Relaxed structures from a DFT study of these cases:
- an O vacancy with added 2 H near the interface of amorphous HfO2 on amorphous SiO2
- an O vacancy near the interface of amorphous HfO2 on amorphous SiO2

They can include metastable forms and reference structures, such as a clean host or a free molecule. Learned potentials proposed many of the starting structures, and made any amorphous part.

A periodic cell (H2Hf40O149Si35, charge -2), relaxed in r2SCAN:
226
Lattice="11 0 0 0 11 0 0 0 24.3671" pbc="T T T"
O 7.023 3.682 0.051
Si 7.99 2.372 0.183
Hf 8.029 7.355 0.214
Hf 3.318 10.782 0.227
O 1.198 3.286 0.561
O 0.806 8.75 0.62
O 7.018 1.251 0.894
Hf 4.306 7.608 0.928
O 9.296 2.801 1.083
Hf 10.554 4.622 1.186
O 6.222 8.018 1.237
O 1.635 0.292 1.27
Hf 10.815 10.428 1.446
O 8.683 5.776 1.468
O 9.014 8.694 1.472
Hf 7.267 10.098 1.517
O 3.98 0.923 1.855
O 3.495 9.329 1.85
O 8.991 0.158 2.005
Hf 2.22 2.138 2.079
O 0.582 5.907 2.312
O 4.111 3.391 2.506
O 3.388 6.732 2.478
Hf 5.626 1.979 2.712
O 0.136 1.4 2.892
O 5.837 10.832 2.935
O 7.361 2.998 2.971
Hf 9.215 1.899 3.149
O 0.17 9.157 3.051
O 9.787 4.129 3.238
Hf 7.856 4.979 3.244
Hf 1.566 7.637 3.266
O 7.522 9.158 3.339
O 1.476 3.497 3.395
Hf 9.312 8.293 3.548
Hf 3.715 10.491 3.496
O 5.924 5.469 3.613
Hf 3.958 5.098 3.686
O 2.522 1.042 3.905
O 8.295 6.657 4.286
O 8.171 0.592 4.393
Hf 0.328 5.025 4.374
O 2.729 8.814 4.425
O 10.904 7.129 4.501
O 5.316 1.741 4.628
O 2.153 6.006 4.601
Hf 6.655 10.091 4.891
Hf 1.099 2.018 4.988
O 9.979 2.362 5.176
O 4.672 10.208 5.203
O 3.827 3.893 5.304
O 6.094 8.164 5.412
O 9.236 9.071 5.419
O 7.628 4.433 5.456
O 0.245 0.195 5.608
O 4.433 6.295 5.57
O 1.244 3.906 5.818
Hf 6.511 6.214 5.77
Hf 9.181 0.334 6.122
O 10.131 5.323 6.057
Hf 4.077 8.392 6.111
Hf 4.431 2.242 6.369
Hf 9.866 7.295 6.48
O 2.385 1.648 6.597
Hf 9.078 3.629 6.634
Hf 2.744 5.186 6.612
O 7.291 10.64 6.732
O 7.965 6.874 7.049
O 0.607 8.164 7.076
O 8.363 1.84 7.176
O 2.818 9.809 7.244
Hf 0.889 10.181 7.156
O 4.876 0.601 7.504
O 3.162 7.05 7.5
O 5.924 2.916 7.586
O 5.043 8.818 7.818
O 9.862 10.307 7.759
O 3.424 3.686 7.913
O 10.974 3.067 7.999
O 1.261 5.513 7.998
O 5.808 5.767 8.009
Hf 6.749 0.987 8.253
Hf 1.79 2.281 8.495
O 8.807 4.324 8.51
O 0.924 0.462 8.694
O 9.949 6.715 8.67
Hf 1.565 7.456 8.823
Hf 3.99 10.369 8.911
Hf 7.857 6.153 9.006
Hf 5.141 4.05 9.239
Hf 4.807 7.374 9.204
Hf 10.805 4.705 9.268
O 3.323 1.295 9.482
O 6.766 7.749 9.548
O 3.113 8.543 9.601
O 6.015 10.489 9.579
O 8.412 1.068 9.654
O 0.35 8.899 9.692
Hf 10.137 10.653 9.77
O 3.808 5.756 9.912
O 5.959 2.208 10.03
O 6.892 4.649 10.166
O 1.418 3.519 10.253
O 1.064 6.215 10.441
Hf 7.982 2.876 10.552
O 8.969 9.198 10.607
H 9.762 5.575 10.741
H 8.406 6.834 10.693
O 9.893 3.4 10.8
Hf 10.179 7.434 10.88
Hf 6.996 9.313 10.935
O 4.011 3.628 11.018
O 10.903 0.731 11.192
O 5.061 8.276 11.234
Hf 4.232 1.649 11.347
O 3.873 10.57 11.26
Hf 2.582 5.039 11.405
Hf 0.334 2.487 11.848
O 7.298 10.873 12.106
Si 4.169 9.269 12.166
O 2.415 1.845 12.326
O 7.816 2.426 12.424
O 0.316 7.83 12.49
O 5.413 1.534 12.918
O 1.017 4.295 12.928
O 7.29 8.187 12.881
Si 6.982 1.156 13.01
O 3.454 5.895 12.975
O 2.928 8.661 13.004
Si 8.583 7.095 13.148
O 5.224 9.675 13.372
Si 1.901 1.411 13.831
O 0.365 1.857 13.771
O 7.796 5.902 14.022
Si 0.04 7.617 14.052
Si 6.216 8.604 14.066
O 2.082 10.854 14.055
O 9.657 4.127 14.268
Si 4.315 6.031 14.318
Si 0.246 4.562 14.37
O 5.395 7.256 14.366
O 9.461 7.869 14.351
Si 2.336 9.317 14.368
O 7.463 0.868 14.537
O 5.032 4.588 14.562
O 0.419 6.143 14.602
O 2.829 2.2 14.878
O 0.983 8.638 14.884
Si 8.411 4.827 15.057
O 7.061 9.326 15.253
O 3.406 9.245 15.59
O 7.226 3.871 15.683
O 3.481 6.307 15.709
Si 7.656 10.795 15.702
O 0.726 3.893 15.779
Si 5.615 3.929 15.924
O 4.972 2.474 16.28
O 9.187 10.866 16.274
Si 3.421 2.014 16.362
O 9.095 5.528 16.357
O 0.293 1.435 16.817
O 3.139 0.515 16.869
O 6.777 0.235 16.986
Si 3.356 9.938 17.042
Si 0.895 2.949 17.067
Si 4.228 6.241 17.148
O 5.084 4.85 17.177
Si 10.008 0.648 17.438
O 2.496 2.909 17.356
O 5.366 7.368 17.394
O 4.73 9.818 17.818
Si 8.939 5.735 17.935
O 2.323 9.122 17.99
O 9.141 1.795 18.226
Si 6.158 10.382 18.184
O 3.133 6.542 18.309
O 7.651 6.582 18.277
O 0.156 3.466 18.429
O 10.219 6.521 18.519
Si 6.447 7.544 18.584
O 7.02 9.061 18.561
O 10.424 10.602 18.613
O 8.705 4.33 18.694
Si 9.683 3.106 19.026
Si 2.593 7.905 19.039
O 6.007 0.322 19.468
O 1.226 7.562 19.764
Si 10.676 7.214 19.897
O 5.86 7.134 20.041
Si 9.917 10.211 20.107
O 3.62 8.407 20.205
O 9.887 8.6 20.212
O 8.44 10.785 20.399
O 9.67 2.903 20.649
Si 7.04 0.53 20.672
O 7.215 2.117 20.81
O 10.458 6.178 21.128
Si 4.702 7.575 21.087
O 10.898 10.886 21.208
Si 8.37 2.887 21.631
O 3.915 6.297 21.695
O 7.808 4.354 21.998
O 6.367 10.953 22.006
O 5.412 8.504 22.228
O 0.958 1.878 22.61
O 5.196 4.251 22.647
Si 0.403 0.335 22.676
Si 10.628 6.592 22.695
O 0.988 7.536 22.661
O 2.58 4.124 22.76
Si 3.863 5.157 22.868
O 8.572 2.079 23.037
Si 6.147 9.73 23.01
O 1.712 10.293 22.98
Si 6.683 4.65 23.147
O 9.382 7.457 23.173
Si 1.956 2.816 23.511
O 6.762 6.176 23.576
Si 1.572 8.694 23.593
O 10.752 5.34 23.721
O 7.5 9.341 23.81
O 10.426 0.029 23.893
O 3.173 8.612 23.852
O 3.1 1.809 24.061
O 5.253 10.29 24.248
O 3.912 5.926 24.278

A periodic cell (H2Hf40O149Si35, charge -1, net moment 1 μB), relaxed in r2SCAN:
226
Lattice="11 0 0 0 11 0 0 0 24.3671" pbc="T T T"
O 7.031 3.682 0.067
Si 7.991 2.364 0.186
Hf 8.056 7.35 0.199
Hf 3.329 10.777 0.202
O 1.225 3.269 0.549
O 0.81 8.75 0.585
O 7.017 1.249 0.911
Hf 4.337 7.623 0.901
O 9.313 2.794 1.065
O 1.657 0.285 1.248
Hf 10.599 4.61 1.167
O 6.257 8.01 1.244
Hf 10.834 10.421 1.419
O 8.727 5.776 1.45
O 9.037 8.694 1.463
Hf 7.282 10.082 1.507
O 4.001 0.911 1.835
O 3.473 9.308 1.847
O 9.012 0.155 1.987
Hf 2.247 2.123 2.059
O 0.636 5.893 2.291
O 4.152 3.384 2.489
O 3.434 6.728 2.454
Hf 5.657 1.969 2.683
O 0.168 1.391 2.879
O 5.844 10.815 2.919
O 7.388 3.003 2.954
O 0.212 9.152 3.03
Hf 9.249 1.896 3.118
O 9.824 4.126 3.221
Hf 7.896 4.972 3.196
Hf 1.617 7.637 3.239
O 7.561 9.176 3.344
O 1.509 3.481 3.378
Hf 9.351 8.3 3.525
Hf 3.735 10.476 3.48
Hf 4.017 5.102 3.646
O 5.974 5.494 3.562
O 2.558 1.034 3.892
Hf 0.381 5.014 4.345
O 8.316 6.664 4.274
O 8.199 0.607 4.375
O 2.778 8.786 4.431
O 10.941 7.114 4.465
O 5.383 1.72 4.618
O 2.209 5.994 4.578
Hf 6.671 10.14 4.866
Hf 1.138 2.01 4.971
O 10.018 2.352 5.157
O 4.685 10.222 5.203
O 3.896 3.89 5.276
O 7.645 4.434 5.418
O 6.141 8.205 5.407
O 9.302 9.078 5.4
O 4.513 6.298 5.544
O 0.299 0.191 5.618
Hf 6.586 6.256 5.693
O 1.301 3.897 5.802
O 10.174 5.306 6.025
Hf 9.229 0.332 6.088
Hf 4.139 8.398 6.102
Hf 4.484 2.238 6.34
Hf 9.918 7.292 6.43
O 2.441 1.653 6.582
Hf 9.083 3.632 6.573
Hf 2.812 5.177 6.563
O 7.327 10.655 6.713
O 8.006 6.87 7.044
O 0.68 8.152 7.021
O 8.42 1.834 7.164
Hf 0.92 10.169 7.169
O 2.862 9.809 7.257
O 4.926 0.604 7.504
O 3.221 7.043 7.453
O 5.981 2.923 7.568
O 9.887 10.313 7.742
O 3.491 3.692 7.894
O 5.109 8.801 7.851
O 0.016 3.069 7.992
O 1.351 5.477 7.985
O 5.837 5.792 8.08
Hf 6.797 1.006 8.223
Hf 1.843 2.299 8.462
O 8.844 4.316 8.454
O 10.067 6.732 8.546
O 0.945 0.486 8.691
Hf 1.656 7.414 8.744
Hf 4.024 10.368 8.899
Hf 7.952 6.142 8.996
Hf 5.191 4.066 9.21
Hf 10.825 4.702 9.205
Hf 4.889 7.374 9.24
O 3.36 1.312 9.456
O 3.152 8.53 9.589
O 0.386 8.914 9.595
O 6.076 10.498 9.582
O 8.455 1.09 9.652
Hf 10.131 10.752 9.732
O 6.859 7.66 9.756
O 3.779 5.813 9.915
O 5.998 2.223 10.02
O 1.438 3.542 10.239
O 6.948 4.652 10.185
O 1.022 6.226 10.408
H 9.398 5.78 10.471
Hf 7.999 2.9 10.567
Hf 10.248 7.565 10.637
O 8.993 9.257 10.601
O 9.895 3.536 10.819
Hf 6.998 9.366 10.944
O 4.037 3.666 10.983
O 10.901 0.791 11.172
O 3.858 10.606 11.221
Hf 4.229 1.689 11.323
O 5.073 8.334 11.255
Hf 2.589 5.057 11.378
Hf 0.334 2.552 11.822
Si 4.111 9.305 12.135
H 8.8 6.507 12.215
O 7.306 10.843 12.208
O 2.416 1.913 12.312
O 7.841 2.414 12.431
O 0.013 7.73 12.453
O 5.415 1.56 12.886
O 0.955 4.341 12.923
O 2.83 8.681 12.915
Si 6.975 1.176 13.039
O 3.429 5.862 13.007
O 7.187 8.172 12.998
O 5.1 9.728 13.395
Si 8.287 7.058 13.481
O 0.345 1.903 13.74
Si 1.88 1.454 13.804
Si 10.95 7.588 14.038
O 2.051 10.887 13.98
Si 6.059 8.674 14.134
O 9.574 4.18 14.249
O 7.609 5.875 14.336
Si 2.256 9.346 14.291
Si 0.189 4.565 14.369
Si 4.26 6.009 14.37
O 5.268 7.305 14.415
O 9.373 7.806 14.409
O 7.395 0.933 14.59
O 5.041 4.598 14.626
O 0.37 6.152 14.618
O 0.869 8.693 14.754
O 2.794 2.217 14.876
Si 8.367 4.723 15.207
O 6.945 9.396 15.288
O 3.287 9.226 15.536
Si 7.598 10.852 15.746
O 7.185 3.767 15.805
O 0.66 3.886 15.766
O 3.41 6.245 15.755
Si 5.563 3.89 15.994
O 4.9 2.438 16.316
O 9.147 10.876 16.263
Si 3.343 1.997 16.372
O 9.156 5.359 16.462
O 3.018 0.492 16.839
O 0.229 1.448 16.816
Si 3.296 9.921 16.993
O 6.792 0.291 17.07
Si 0.827 2.959 17.072
O 5.029 4.811 17.241
Si 4.151 6.188 17.201
Si 9.946 0.664 17.445
O 2.426 2.907 17.358
O 5.261 7.346 17.435
O 4.723 9.849 17.666
Si 8.915 5.716 18.009
O 2.325 9.082 17.976
O 7.598 6.58 18.138
O 9.082 1.825 18.217
Si 6.109 10.381 18.193
O 0.088 3.492 18.424
O 3.049 6.481 18.353
O 10.172 6.557 18.549
O 6.955 9.044 18.547
Si 6.405 7.52 18.567
O 10.356 10.614 18.616
O 8.656 4.362 18.844
Si 9.636 3.106 19.06
Si 2.576 7.887 19.052
O 5.908 0.262 19.514
O 1.198 7.622 19.789
Si 10.655 7.243 19.923
O 5.893 7.091 20.046
Si 9.862 10.222 20.117
O 3.654 8.383 20.173
O 9.844 8.613 20.239
O 8.374 10.774 20.396
Si 6.975 0.517 20.686
O 9.651 2.835 20.67
O 7.17 2.104 20.802
O 10.46 6.177 21.129
Si 4.724 7.552 21.077
O 10.853 10.906 21.201
Si 8.338 2.849 21.635
O 3.923 6.285 21.681
O 7.812 4.327 22.006
O 6.328 10.964 22.044
O 5.428 8.488 22.219
O 0.97 1.878 22.59
O 1.025 7.513 22.646
Si 0.402 0.34 22.656
O 5.206 4.246 22.657
Si 10.661 6.58 22.694
O 2.593 4.121 22.753
Si 3.873 5.155 22.863
O 1.708 10.29 22.943
O 8.532 2.037 23.038
Si 6.154 9.709 23.018
Si 6.693 4.642 23.154
O 9.425 7.454 23.182
Si 1.975 2.805 23.489
O 6.784 6.171 23.572
Si 1.585 8.694 23.563
O 10.787 5.321 23.707
O 3.186 8.629 23.83
O 7.522 9.33 23.794
O 10.437 0.043 23.885
O 3.121 1.793 24.031
O 3.925 5.941 24.264
O 5.272 10.229 24.288

A periodic cell (H2Hf40O149Si35, charge +2), relaxed in r2SCAN:
226
Lattice="11 0 0 0 11 0 0 0 24.3671" pbc="T T T"
O 7.041 3.716 0.098
Hf 8.035 7.376 0.122
Si 7.996 2.397 0.192
Hf 3.295 10.762 0.227
O 0.82 8.692 0.533
O 1.2 3.287 0.564
O 7.032 1.277 0.945
Hf 4.346 7.602 0.895
O 9.315 2.829 1.083
Hf 10.617 4.638 1.136
O 6.255 8.033 1.228
O 1.603 0.273 1.29
Hf 10.803 10.34 1.281
O 9.057 8.746 1.369
O 8.728 5.872 1.49
Hf 7.269 10.106 1.46
O 3.98 0.894 1.87
O 3.395 9.268 1.886
O 9.058 0.166 1.967
Hf 2.236 2.126 2.055
O 0.672 5.904 2.277
O 4.204 3.382 2.506
O 3.465 6.708 2.484
Hf 5.675 1.963 2.678
O 5.83 10.795 2.916
O 0.215 1.558 2.963
O 7.393 3.033 2.982
O 0.21 9.15 2.965
Hf 9.259 1.908 3.081
O 9.834 4.16 3.229
Hf 7.912 4.992 3.174
Hf 1.649 7.668 3.17
O 7.56 9.157 3.276
O 1.634 3.555 3.414
Hf 9.349 8.298 3.367
Hf 3.718 10.477 3.483
O 5.984 5.495 3.634
Hf 3.994 5.075 3.655
O 2.572 1.043 3.936
O 8.173 0.615 4.344
Hf 0.407 5.032 4.308
O 8.352 6.682 4.33
O 10.935 7.137 4.382
O 2.728 8.786 4.478
O 5.384 1.686 4.626
O 2.205 6.014 4.621
Hf 6.678 10.115 4.814
Hf 1.115 2.015 4.95
O 9.983 2.338 5.18
O 4.681 10.183 5.209
O 3.88 3.879 5.342
O 9.278 9.123 5.275
O 6.153 8.181 5.4
O 7.643 4.438 5.457
O 0.266 0.191 5.613
O 4.491 6.291 5.553
Hf 6.555 6.228 5.655
O 1.255 3.888 5.838
O 10.185 5.33 6.002
Hf 9.185 0.382 6.053
Hf 4.13 8.36 6.057
Hf 9.818 7.336 6.158
Hf 4.444 2.167 6.3
Hf 9.098 3.648 6.539
O 2.412 1.613 6.62
Hf 2.752 5.136 6.566
O 7.297 10.668 6.681
O 8.078 6.832 7.091
Hf 0.823 10.124 7.14
O 8.377 1.862 7.181
O 0.419 8.07 7.162
O 2.736 9.615 7.384
O 4.87 0.54 7.539
O 3.256 6.968 7.499
O 5.891 2.855 7.585
O 9.822 10.308 7.734
O 5.106 8.761 7.814
O 3.392 3.684 7.968
O 1.211 5.582 8.04
O 5.837 5.732 8.016
O 0.028 3.057 8.071
Hf 6.764 0.967 8.201
O 8.858 4.328 8.443
Hf 1.839 2.237 8.491
O 0.877 0.446 8.652
Hf 1.72 7.468 8.725
Hf 7.769 6.01 8.93
Hf 4.022 10.309 8.922
Hf 4.886 7.295 9.138
Hf 5.105 3.953 9.239
Hf 10.834 4.644 9.272
O 3.295 1.212 9.537
O 6.096 10.365 9.587
O 8.414 1.066 9.654
O 9.644 6.438 9.665
O 3.265 8.457 9.667
O 0.48 8.968 9.668
Hf 10.104 10.829 9.693
O 3.865 5.748 9.948
O 6.819 7.521 9.91
O 5.953 2.157 10.051
O 6.887 4.576 10.165
O 1.39 3.585 10.31
O 1.144 6.371 10.504
Hf 7.962 2.854 10.596
O 9.066 9.243 10.648
O 9.81 3.692 10.914
Hf 10.548 7.763 10.899
O 3.982 3.6 11.026
Hf 7.098 9.353 10.967
O 10.839 0.93 11.107
O 3.968 10.496 11.279
Hf 4.159 1.634 11.406
Hf 2.618 5.069 11.44
O 4.973 8.14 11.525
Hf 0.272 2.633 11.905
H 5.031 7.304 12.021
H 8.978 6.655 12.2
O 7.279 10.837 12.195
O 2.351 1.823 12.366
O 7.816 2.386 12.449
Si 4.097 9.326 12.354
O 0.202 7.895 12.704
O 5.388 1.529 12.924
O 1.058 4.382 12.977
O 3.578 5.95 12.965
O 7.259 8.194 13.009
Si 6.949 1.154 13.078
O 2.821 8.732 13.114
Si 8.374 7.085 13.496
O 5.177 9.742 13.505
O 0.302 1.975 13.792
Si 1.814 1.441 13.89
O 1.844 10.868 14.101
O 9.649 4.172 14.237
O 7.691 5.826 14.202
Si 6.16 8.684 14.219
Si 0.014 7.608 14.278
Si 0.254 4.552 14.438
Si 4.329 6.022 14.398
O 5.373 7.3 14.41
O 9.408 7.802 14.494
Si 2.229 9.383 14.504
O 7.4 0.896 14.599
O 5.069 4.595 14.611
O 0.42 6.135 14.707
O 2.798 2.162 14.919
O 0.92 8.652 15.078
Si 8.413 4.708 15.171
O 7.072 9.375 15.343
O 3.372 9.338 15.627
O 3.462 6.292 15.746
O 7.22 3.766 15.75
O 0.706 3.875 15.821
Si 7.669 10.866 15.793
Si 5.604 3.896 15.989
O 9.223 10.942 16.25
O 4.946 2.446 16.296
Si 3.391 2.018 16.421
O 9.151 5.396 16.421
O 0.322 1.454 16.877
O 3.084 0.543 16.971
O 6.839 0.287 17.096
Si 0.899 2.971 17.146
Si 3.352 9.975 17.12
O 5.072 4.835 17.216
Si 4.197 6.216 17.211
O 2.504 2.97 17.386
O 5.307 7.373 17.43
Si 10.017 0.677 17.473
O 4.773 9.849 17.78
Si 8.928 5.716 17.988
O 2.344 9.112 18.028
O 7.601 6.554 18.151
Si 6.181 10.384 18.245
O 9.16 1.828 18.259
O 3.087 6.503 18.348
O 0.156 3.51 18.483
O 10.184 6.571 18.507
Si 6.441 7.532 18.582
O 7.032 9.043 18.565
O 10.362 10.569 18.6
O 8.702 4.353 18.812
Si 9.693 3.122 19.093
Si 2.587 7.887 19.075
O 5.982 0.28 19.547
O 1.205 7.588 19.78
Si 10.659 7.231 19.895
O 5.902 7.117 20.055
Si 9.892 10.204 20.113
O 3.643 8.381 20.214
O 9.858 8.597 20.248
O 8.43 10.787 20.467
Si 7.031 0.544 20.725
O 9.698 2.882 20.707
O 7.22 2.132 20.817
O 10.45 6.157 21.097
Si 4.734 7.56 21.09
O 10.947 10.893 21.138
Si 8.376 2.883 21.652
O 3.955 6.287 21.713
O 7.833 4.353 22.035
O 6.338 0.02 22.078
O 5.425 8.516 22.23
Si 0.445 0.335 22.598
O 1 1.874 22.59
Si 10.663 6.583 22.646
O 1.042 7.499 22.593
O 5.209 4.222 22.677
O 2.598 4.122 22.778
Si 3.886 5.146 22.875
Si 6.127 9.749 23.013
O 1.745 10.286 22.952
O 8.551 2.065 23.062
O 9.433 7.465 23.146
Si 6.69 4.643 23.158
Si 1.969 2.816 23.505
Si 1.615 8.665 23.514
O 6.758 6.18 23.569
O 10.778 5.343 23.694
O 10.437 0.015 23.792
O 3.206 8.615 23.839
O 7.503 9.36 23.787
O 3.082 1.808 24.132
O 3.935 5.92 24.29
O 5.255 10.261 24.309

A periodic cell (H2Hf40O149Si35, charge +1, net moment 1 μB), relaxed in r2SCAN:
226
Lattice="11 0 0 0 11 0 0 0 24.3671" pbc="T T T"
O 7.045 3.725 0.097
Hf 8.037 7.39 0.133
Si 8.002 2.408 0.202
Hf 3.297 10.777 0.227
O 0.81 8.718 0.534
O 1.203 3.295 0.555
O 7.034 1.288 0.939
Hf 4.348 7.623 0.889
O 9.318 2.841 1.091
Hf 10.62 4.64 1.153
O 6.258 8.046 1.228
O 1.609 0.29 1.288
Hf 10.806 10.367 1.307
O 9.055 8.763 1.373
O 8.724 5.884 1.497
Hf 7.278 10.128 1.473
O 3.991 0.911 1.859
O 3.419 9.292 1.877
O 9.054 0.187 1.984
Hf 2.247 2.145 2.055
O 0.662 5.92 2.281
O 4.198 3.398 2.497
O 3.466 6.73 2.472
Hf 5.678 1.983 2.685
O 5.856 10.831 2.918
O 0.214 1.576 2.953
O 7.402 3.04 2.987
O 0.209 9.15 2.969
Hf 9.264 1.925 3.119
O 9.836 4.171 3.232
Hf 7.912 5.006 3.189
Hf 1.656 7.673 3.183
O 7.571 9.182 3.291
O 1.623 3.575 3.398
Hf 9.347 8.297 3.379
Hf 3.736 10.496 3.481
O 5.991 5.507 3.625
Hf 4.004 5.095 3.654
O 2.577 1.061 3.918
Hf 0.392 5.045 4.327
O 8.364 6.682 4.332
O 8.214 0.633 4.385
O 10.944 7.142 4.401
O 2.727 8.818 4.467
O 5.395 1.723 4.628
O 2.205 6.03 4.601
Hf 6.71 10.146 4.849
Hf 1.126 2.051 4.939
O 9.973 2.39 5.213
O 4.716 10.193 5.182
O 3.877 3.904 5.322
O 9.305 9.112 5.277
O 6.199 8.2 5.425
O 0.26 0.234 5.521
O 7.636 4.447 5.484
O 4.505 6.308 5.531
Hf 6.562 6.247 5.683
O 1.259 3.915 5.826
O 10.169 5.334 6.036
Hf 9.196 0.405 6.127
Hf 4.169 8.382 6.071
Hf 9.858 7.357 6.181
Hf 4.484 2.217 6.328
O 2.421 1.647 6.594
Hf 9.074 3.658 6.607
Hf 2.762 5.163 6.553
O 7.33 10.71 6.704
Hf 0.943 10.11 6.95
O 8.1 6.883 7.085
O 0.509 8.069 7.132
O 2.85 9.681 7.192
O 8.475 1.851 7.337
O 4.915 0.61 7.518
O 3.245 6.995 7.466
O 5.901 2.959 7.602
O 9.994 10.236 7.665
O 5.12 8.791 7.829
O 3.373 3.705 7.951
O 1.209 5.553 7.996
O 5.838 5.856 8.017
O 10.993 3.055 8.058
Hf 6.787 1.017 8.344
Hf 1.811 2.226 8.475
O 8.781 4.374 8.521
O 1.087 0.303 8.572
Hf 1.723 7.406 8.728
Hf 7.754 6.163 8.936
Hf 3.93 10.401 8.862
Hf 5.061 4.028 9.226
Hf 4.889 7.41 9.229
Hf 10.829 4.659 9.259
O 8.269 0.034 9.531
O 3.337 1.326 9.509
O 9.681 6.494 9.596
O 3.208 8.537 9.572
Hf 10.287 10.581 9.644
O 0.544 8.854 9.729
O 5.806 10.508 9.683
O 3.81 5.792 9.918
O 6.878 7.75 9.861
O 5.969 2.276 10.087
O 6.766 4.82 10.212
O 1.377 3.567 10.287
O 1.15 6.26 10.462
Hf 7.901 3.192 10.581
Hf 7.347 9.673 10.705
O 10.729 1.095 10.79
O 9.829 3.852 10.947
O 9.333 9.184 10.932
O 3.969 3.616 11.028
Hf 10.601 7.644 10.994
O 3.755 10.525 11.302
Hf 4.174 1.622 11.395
Hf 2.603 5.036 11.434
O 4.741 8 11.489
Hf 0.215 2.636 11.852
H 4.516 7.175 11.986
H 9.002 6.591 12.158
O 2.32 1.825 12.325
O 7.911 2.35 12.34
Si 4.034 9.3 12.282
O 7.31 10.806 12.255
O 0.383 7.566 12.753
O 5.448 1.562 12.877
O 3.589 5.979 12.929
O 7.285 8.171 12.921
Si 7.015 1.188 13.03
O 1.033 4.358 13.008
O 2.801 8.704 13.131
Si 8.375 7.08 13.428
O 5.16 9.728 13.379
O 0.242 1.883 13.703
Si 1.775 1.409 13.832
Si 6.187 8.698 14.065
O 1.825 10.844 14.097
O 9.627 4.168 14.248
O 7.687 5.827 14.154
Si 0.059 7.495 14.321
Si 4.354 6.07 14.36
O 5.392 7.332 14.38
O 9.452 7.76 14.412
Si 0.234 4.51 14.467
Si 2.22 9.359 14.502
O 7.451 0.981 14.574
O 5.063 4.626 14.574
O 2.739 2.143 14.882
O 0.427 6.056 14.893
O 0.911 8.62 15.075
Si 8.386 4.732 15.152
O 7.064 9.417 15.213
O 3.36 9.324 15.635
O 7.198 3.785 15.732
O 3.481 6.328 15.714
Si 7.639 10.883 15.722
O 0.635 3.735 15.814
Si 5.582 3.914 15.947
O 4.92 2.463 16.222
O 9.172 10.907 16.265
Si 3.377 2.011 16.365
O 9.083 5.445 16.414
O 3.134 0.538 16.943
O 0.32 1.355 16.913
O 6.745 0.276 17
Si 3.347 9.967 17.119
Si 0.883 2.881 17.152
O 5.044 4.832 17.188
Si 4.221 6.245 17.174
O 2.49 2.931 17.362
O 5.381 7.354 17.378
Si 9.988 0.61 17.485
O 4.741 9.798 17.839
Si 8.924 5.693 17.998
O 2.308 9.146 18.039
Si 6.169 10.381 18.194
O 9.143 1.767 18.278
O 7.629 6.543 18.288
O 3.131 6.566 18.323
O 0.158 3.432 18.494
O 10.204 6.511 18.517
O 7.06 9.06 18.501
Si 6.457 7.554 18.574
O 10.327 10.502 18.612
O 8.705 4.299 18.769
Si 9.685 3.072 19.09
Si 2.579 7.916 19.073
O 6.018 0.293 19.492
O 1.205 7.557 19.766
Si 10.663 7.193 19.901
O 5.864 7.196 20.038
Si 9.878 10.161 20.133
O 3.595 8.415 20.247
O 9.856 8.554 20.267
O 8.418 10.743 20.499
Si 7.026 0.524 20.709
O 9.687 2.867 20.708
O 7.22 2.111 20.823
O 10.465 6.131 21.115
Si 4.704 7.589 21.095
O 10.93 10.875 21.148
Si 8.367 2.873 21.656
O 3.95 6.288 21.693
O 6.293 -0.001 22.041
O 7.821 4.346 22.024
O 5.405 8.507 22.257
Si 0.434 0.339 22.603
O 0.992 1.88 22.582
O 1.035 7.512 22.598
O 5.207 4.235 22.679
Si 10.663 6.586 22.659
O 2.596 4.13 22.769
Si 3.882 5.157 22.868
O 1.739 10.298 22.948
Si 6.12 9.751 23.016
O 8.552 2.069 23.069
O 9.428 7.468 23.145
Si 6.692 4.651 23.158
Si 1.965 2.822 23.497
Si 1.605 8.683 23.518
O 6.77 6.187 23.566
O 10.779 5.352 23.71
O 10.436 0.03 23.807
O 3.196 8.629 23.839
O 7.502 9.374 23.781
O 3.085 1.816 24.111
O 3.931 5.942 24.276
O 5.254 10.274 24.306
